Relaxed structures from a DFT study of the aqueous cleavage of the Si-Ge bond of SiH2(OH)-Ge(GeH3)3 (a cluster model of SiGe) by HF2⁻; 3 further explicit waters

They can include metastable forms and fragments. Learned potentials proposed many of the starting structures.

The reactants' complex (2 F, 4 Ge, 19 H, 4 O and 1 Si atoms, charge -1, singlet), relaxed in B3LYP-D4 in a continuum of water:
30
pbc="F F F"
O 0.246 1.28 -0.886
Si 1.025 -0.01 -1.591
Ge 0.562 -2.02 -0.387
Ge 0.579 -1.537 2.005
Ge -1.623 -2.922 -0.987
Ge 2.255 -3.709 -0.874
F -0.67 4.473 1.274
F -2.586 3.235 1.446
O -2.138 0.924 0.179
O 0.005 4.057 -1.368
O 1.192 2.461 1.547
H -0.675 1.132 -0.51
H 2.473 0.318 -1.554
H 0.621 -0.147 -3.017
H -0.612 -0.635 2.394
H 0.472 -2.843 2.821
H 1.881 -0.817 2.419
H -1.855 -4.278 -0.285
H -1.722 -3.151 -2.512
H -2.762 -1.968 -0.571
H 2.273 -4.059 -2.378
H 1.965 -5.003 -0.084
H 3.662 -3.209 -0.481
H -1.669 3.847 1.372
H -2.333 1.752 0.681
H -2.023 0.235 0.853
H 0.145 3.089 -1.315
H -0.236 4.298 -0.449
H 0.577 3.225 1.533
H 0.97 1.984 0.723

The products' complex (2 F, 4 Ge, 19 H, 4 O and 1 Si atoms, charge -1, singlet), relaxed in B3LYP-D4 in a continuum of water:
30
pbc="F F F"
O -0.311 2.077 1.888
Si -0.032 0.973 3.146
Ge -0.683 -0.944 -0.788
Ge -2.704 0.305 -0.253
Ge -1.076 -3.335 -0.537
Ge -0.014 -0.462 -3.081
F -1.685 1.137 3.701
F 1.64 0.816 2.601
O 2.951 1.105 0.24
O 0.755 2.609 -0.573
O 3.316 -1.339 -0.971
H -1.227 2.392 1.872
H -0.243 -0.474 2.897
H 0.464 1.489 4.448
H -2.499 1.823 -0.439
H -3.845 -0.137 -1.196
H -3.164 0.05 1.197
H -2.193 -3.801 -1.494
H 0.199 -4.143 -0.863
H -1.507 -3.685 0.904
H 0.204 1.053 -3.297
H -1.11 -0.928 -4.063
H 1.298 -1.188 -3.45
H 2.26 1.642 -0.213
H 0.336 2.391 0.296
H 0.452 -0.533 0.169
H 2.545 0.945 1.12
H 0.216 2.151 -1.235
H 2.512 -1.529 -1.476
H 3.144 -0.46 -0.551

An intermediate (2 F, 4 Ge, 19 H, 4 O and 1 Si atoms, charge -1, singlet), relaxed in B3LYP-D4 in a continuum of water:
30
pbc="F F F"
O 1.132 -1.567 1.649
Si 2.654 -1.071 1.349
Ge -0.923 0.958 -1.016
Ge -1.301 2.528 -2.914
Ge 1.011 -0.122 -2.151
Ge 0.417 2.616 0.268
F -2.975 -1.249 2.507
F 3.464 -0.991 2.762
O -0.563 -0.102 2.996
O -0.398 -3.18 0.016
O -2.62 -1.687 0.195
H 0.201 -2.643 0.586
H 3.328 -2.104 0.547
H 2.732 0.29 0.792
H -1.899 1.825 -4.171
H -2.333 3.646 -2.576
H -0.066 3.306 -3.467
H 2.196 0.796 -2.586
H 0.59 -0.855 -3.462
H 1.699 -1.248 -1.322
H -0.363 3.946 0.505
H 1.776 3.069 -0.349
H 0.792 2.149 1.708
H -0.045 -3.066 -0.88
H 0.478 -0.986 2.155
H -0.566 0.785 2.599
H -1.471 -0.457 2.859
H -1.832 -2.298 0.114
H -2.287 -0.832 -0.19
H -2.83 -1.456 1.477

An intermediate (2 F, 4 Ge, 19 H, 4 O and 1 Si atoms, charge -1, singlet), relaxed in B3LYP-D4 in a continuum of water:
30
pbc="F F F"
O 1.497 -1.584 -1.309
Si 1.686 -0.722 0.291
Ge -0.694 -0.529 0.669
Ge -1.476 1.351 2.021
Ge -2.137 -0.571 -1.302
Ge -1.378 -2.492 1.965
F 1.968 0.149 1.875
F 0.548 -3.74 -1.555
O 0.864 0.514 -3.021
O 1.744 2.762 1.237
O 0.533 2.624 -1.267
H 1.215 -0.957 -2.015
H 2.337 -1.925 0.869
H 2.481 0.346 -0.364
H -0.635 1.543 3.304
H -2.938 1.115 2.472
H -1.456 2.688 1.248
H -1.721 -1.652 -2.326
H -3.6 -0.873 -0.895
H -2.151 0.784 -2.046
H -2.887 -2.458 2.308
H -1.113 -3.814 1.207
H -0.61 -2.578 3.306
H 0.956 -2.761 -1.444
H 0.001 0.427 -3.452
H 0.755 1.268 -2.391
H 2.644 3.107 1.14
H 1.862 1.834 1.545
H 0.72 3.477 -1.684
H 0.984 2.665 -0.388
